Relaxed structures from a DFT study of Cl2 adsorbed on bare NiAl(110)

They can include metastable forms and reference structures, such as a clean host or a free molecule. Learned potentials proposed many of the starting structures, and made any amorphous part.

A slab (Al32Cl2Ni32), relaxed in r2SCAN+rVV10 with the first 32 atoms held:
66
Lattice="11.4299 0 0 -5.7149 8.0822 0 0 0 23" pbc="T T F"
Al 1.429 0 5
Al 4.286 0 5
Al 7.144 0 5
Al 10.001 0 5
Ni 0 2.021 5
Ni 2.857 2.021 5
Ni 5.715 2.021 5
Ni 8.572 2.021 5
Al -1.429 4.041 5
Al 1.429 4.041 5
Al 4.286 4.041 5
Al 7.144 4.041 5
Ni -2.857 6.062 5
Ni 0 6.062 5
Ni 2.857 6.062 5
Ni 5.715 6.062 5
Ni 0 0 7.021
Ni 2.857 0 7.021
Ni 5.715 0 7.021
Ni 8.572 0 7.021
Al -1.429 2.021 7.021
Al 1.429 2.021 7.021
Al 4.286 2.021 7.021
Al 7.144 2.021 7.021
Ni -2.857 4.041 7.021
Ni 0 4.041 7.021
Ni 2.857 4.041 7.021
Ni 5.715 4.041 7.021
Al -4.286 6.062 7.021
Al -1.429 6.062 7.021
Al 1.429 6.062 7.021
Al 4.286 6.062 7.021
Al 1.442 0.007 9.025
Al 4.286 0.001 9.026
Al 10.001 0.001 9.008
Ni 5.724 2.014 9.012
Ni 8.55 2.025 8.998
Al -1.443 4.037 9.032
Al 4.301 4.047 9.031
Al 7.144 4.042 9.004
Ni -2.867 6.069 9.013
Ni 5.738 6.059 8.999
Al 1.415 8.076 9.025
Ni 0.001 2.022 9.081
Ni 2.868 2.047 9.062
Al 1.429 4.042 9.073
Ni -0.011 6.037 9.062
Ni 2.857 6.062 9.081
Ni 2.861 0.006 10.941
Ni 8.579 0.011 10.893
Ni 5.772 4.047 10.915
Ni 8.516 4.037 10.916
Ni -0.003 8.078 10.941
Ni 5.709 8.075 10.894
Ni 2.943 3.996 10.958
Ni -0.084 4.089 10.96
Al 4.33 1.996 11.144
Al 9.951 1.996 11.12
Al -1.471 6.088 11.145
Al 4.337 6.09 11.121
Al 1.445 1.978 11.164
Al 7.14 2.006 11.165
Al -4.283 6.079 11.165
Al 1.413 6.107 11.162
Cl 0.171 2.872 12.966
Cl 2.702 5.219 12.964

A slab (Al32Cl2Ni32), relaxed in r2SCAN+rVV10 with the first 32 atoms held:
66
Lattice="11.4299 0 0 -5.7149 8.0822 0 0 0 23" pbc="T T F"
Al 1.429 0 5
Al 4.286 0 5
Al 7.144 0 5
Al 10.001 0 5
Ni 0 2.021 5
Ni 2.857 2.021 5
Ni 5.715 2.021 5
Ni 8.572 2.021 5
Al -1.429 4.041 5
Al 1.429 4.041 5
Al 4.286 4.041 5
Al 7.144 4.041 5
Ni -2.857 6.062 5
Ni 0 6.062 5
Ni 2.857 6.062 5
Ni 5.715 6.062 5
Ni 0 0 7.021
Ni 2.857 0 7.021
Ni 5.715 0 7.021
Ni 8.572 0 7.021
Al -1.429 2.021 7.021
Al 1.429 2.021 7.021
Al 4.286 2.021 7.021
Al 7.144 2.021 7.021
Ni -2.857 4.041 7.021
Ni 0 4.041 7.021
Ni 2.857 4.041 7.021
Ni 5.715 4.041 7.021
Al -4.286 6.062 7.021
Al -1.429 6.062 7.021
Al 1.429 6.062 7.021
Al 4.286 6.062 7.021
Al 7.158 0.005 9.031
Al 10.001 0 9.004
Ni -0.009 2.027 9.012
Ni 8.595 2.017 8.998
Al -1.416 4.048 9.025
Al 1.429 4.041 9.026
Al 4.273 4.035 9.025
Al 7.144 4.041 9.007
Ni 2.866 6.055 9.012
Ni 5.692 6.065 8.998
Al -4.301 8.077 9.032
Al 4.286 0 9.073
Ni 2.847 1.995 9.061
Ni 5.714 2.02 9.081
Ni -2.857 6.062 9.08
Ni 0.01 6.087 9.062
Ni 8.629 0.005 10.915
Ni 0.004 4.045 10.941
Ni 2.854 4.036 10.941
Ni 8.566 4.031 10.893
Ni 5.721 4.051 10.893
Ni 5.658 8.077 10.916
Ni 2.774 0.045 10.959
Ni 0.084 8.036 10.958
Al 1.386 2.045 11.145
Al 7.194 2.047 11.121
Al 1.471 6.036 11.145
Al 7.093 6.035 11.12
Al -1.425 2.036 11.165
Al 4.269 2.065 11.162
Al -1.412 6.016 11.164
Al 4.282 6.045 11.165
Cl 5.555 1.178 12.964
Cl -2.685 6.908 12.966

A slab (Al32Cl2Ni32), relaxed in rev-vdW-DF2 with the first 32 atoms held:
66
Lattice="11.5225 0 0 -5.7612 8.1476 0 0 0 23.1863" pbc="T T F"
Al 1.441 0 5.04
Al 4.321 0 5.04
Al 7.202 0 5.04
Al 10.082 0 5.04
Ni 0 2.037 5.04
Ni 2.88 2.037 5.04
Ni 5.761 2.037 5.04
Ni 8.641 2.037 5.04
Al -1.441 4.074 5.04
Al 1.441 4.074 5.04
Al 4.321 4.074 5.04
Al 7.202 4.074 5.04
Ni -2.88 6.111 5.04
Ni 0 6.111 5.04
Ni 2.88 6.111 5.04
Ni 5.761 6.111 5.04
Ni 0 0 7.078
Ni 2.88 0 7.078
Ni 5.761 0 7.078
Ni 8.641 0 7.078
Al -1.441 2.037 7.078
Al 1.441 2.037 7.078
Al 4.321 2.037 7.078
Al 7.202 2.037 7.078
Ni -2.88 4.074 7.078
Ni 0 4.074 7.078
Ni 2.88 4.074 7.078
Ni 5.761 4.074 7.078
Al -4.321 6.111 7.078
Al -1.441 6.111 7.078
Al 1.441 6.111 7.078
Al 4.321 6.111 7.078
Al 1.456 0.007 9.098
Al 4.321 0.001 9.101
Al 10.082 0 9.08
Ni 5.768 2.03 9.081
Ni 8.614 2.037 9.062
Ni 2.893 2.062 9.131
Al -1.459 4.068 9.103
Al 4.339 4.081 9.103
Al 7.202 4.074 9.082
Ni -2.887 6.119 9.082
Ni -0.013 6.086 9.131
Ni 5.788 6.111 9.062
Al 1.424 8.142 9.098
Ni 0.004 2.039 9.16
Al 1.44 4.074 9.151
Ni 2.877 6.109 9.16
Ni 2.887 0.003 11.034
Ni 8.643 0.009 10.982
Ni 2.977 4.028 11.04
Ni -0.097 4.121 11.04
Ni 5.818 4.082 11.012
Ni 8.584 4.067 11.012
Ni -0.007 8.146 11.034
Ni 5.76 8.139 10.982
Al 10.026 2.01 11.211
Al 4.377 6.139 11.211
Al 1.465 1.993 11.263
Al 4.365 2.015 11.25
Al 7.196 2.022 11.265
Al -4.316 6.127 11.264
Al -1.485 6.133 11.25
Al 1.416 6.156 11.262
Cl 0.207 2.873 13.083
Cl 2.672 5.276 13.082

A slab (Al32Cl2Ni32), relaxed in vdW-DF2 with the first 32 atoms held:
66
Lattice="11.7522 0 0 -5.8761 8.3101 0 0 0 23.6486" pbc="T T F"
Al 1.469 0 5.141
Al 4.407 0 5.141
Al 7.346 0 5.141
Al 10.283 0 5.141
Ni 0 2.078 5.141
Ni 2.938 2.078 5.141
Ni 5.876 2.078 5.141
Ni 8.814 2.078 5.141
Al -1.469 4.155 5.141
Al 1.469 4.155 5.141
Al 4.407 4.155 5.141
Al 7.346 4.155 5.141
Ni -2.938 6.233 5.141
Ni 0 6.233 5.141
Ni 2.938 6.233 5.141
Ni 5.876 6.233 5.141
Ni 0 0 7.219
Ni 2.938 0 7.219
Ni 5.876 0 7.219
Ni 8.814 0 7.219
Al -1.469 2.078 7.219
Al 1.469 2.078 7.219
Al 4.407 2.078 7.219
Al 7.346 2.078 7.219
Ni -2.938 4.155 7.219
Ni 0 4.155 7.219
Ni 2.938 4.155 7.219
Ni 5.876 4.155 7.219
Al -4.407 6.233 7.219
Al -1.469 6.233 7.219
Al 1.469 6.233 7.219
Al 4.407 6.233 7.219
Ni 5.88 2.08 9.229
Ni 8.808 2.081 9.226
Ni -2.942 6.23 9.229
Ni 5.882 6.229 9.226
Al 4.407 0 9.268
Al 7.343 0.001 9.304
Al 10.283 0 9.27
Ni 0.014 2.078 9.312
Ni 2.926 2.077 9.313
Al -1.493 4.157 9.271
Al 1.469 4.155 9.343
Al 4.431 4.154 9.271
Al 7.345 4.155 9.296
Ni 0.012 6.234 9.313
Ni 2.924 6.232 9.312
Al -4.405 8.309 9.304
Ni 2.969 0.002 11.225
Ni 8.844 0.001 11.226
Ni -0.107 4.154 11.212
Ni 3.046 4.157 11.212
Ni -0.032 8.308 11.225
Ni 5.847 8.309 11.226
Ni 5.899 4.156 11.261
Ni 8.791 4.154 11.261
Al 4.457 2.073 11.466
Al 7.34 2.061 11.464
Al 10.233 2.073 11.456
Al -4.402 6.249 11.465
Al -1.519 6.237 11.466
Al 4.458 6.237 11.456
Al 1.475 2.071 11.663
Al 1.463 6.237 11.662
Cl 1.422 2.197 13.856
Cl 1.515 6.122 13.856

A slab (Al32Cl2Ni32), relaxed in RPBE with the first 32 atoms held:
66
Lattice="11.6665 0 0 -5.8332 8.2494 0 0 0 23.4761" pbc="T T F"
Al 1.459 0 5.104
Al 4.375 0 5.104
Al 7.292 0 5.104
Al 10.208 0 5.104
Ni 0 2.063 5.104
Ni 2.916 2.063 5.104
Ni 5.833 2.063 5.104
Ni 8.749 2.063 5.104
Al -1.459 4.125 5.104
Al 1.459 4.125 5.104
Al 4.375 4.125 5.104
Al 7.292 4.125 5.104
Ni -2.916 6.188 5.104
Ni 0 6.188 5.104
Ni 2.916 6.188 5.104
Ni 5.833 6.188 5.104
Ni 0 0 7.166
Ni 2.916 0 7.166
Ni 5.833 0 7.166
Ni 8.749 0 7.166
Al -1.459 2.063 7.166
Al 1.459 2.063 7.166
Al 4.375 2.063 7.166
Al 7.292 2.063 7.166
Ni -2.916 4.125 7.166
Ni 0 4.125 7.166
Ni 2.916 4.125 7.166
Ni 5.833 4.125 7.166
Al -4.375 6.188 7.166
Al -1.459 6.188 7.166
Al 1.459 6.188 7.166
Al 4.375 6.188 7.166
Al 1.474 0.006 9.217
Al 4.375 0 9.217
Al 10.208 0 9.195
Ni 2.926 2.087 9.242
Ni 5.838 2.056 9.188
Ni 8.723 2.063 9.169
Al -1.476 4.119 9.223
Al 4.393 4.131 9.222
Al 7.292 4.125 9.2
Ni -2.921 6.194 9.188
Ni -0.009 6.163 9.242
Ni 5.86 6.187 9.169
Al 1.442 8.244 9.217
Ni 0.007 2.066 9.273
Al 1.458 4.125 9.276
Ni 2.91 6.185 9.273
Ni 8.754 0.012 11.126
Ni 5.829 8.239 11.127
Ni 2.924 0.007 11.181
Ni 3.022 4.089 11.193
Ni 5.892 4.132 11.161
Ni 8.691 4.118 11.161
Ni -0.105 4.161 11.194
Ni -0.008 8.243 11.181
Al 10.149 2.037 11.329
Al 4.434 6.213 11.33
Al 1.478 2.023 11.401
Al 4.421 2.043 11.366
Al 7.284 2.046 11.379
Al -4.368 6.204 11.379
Al -1.504 6.207 11.367
Al 1.439 6.227 11.401
Cl 0.24 2.844 13.27
Cl 2.682 5.409 13.268
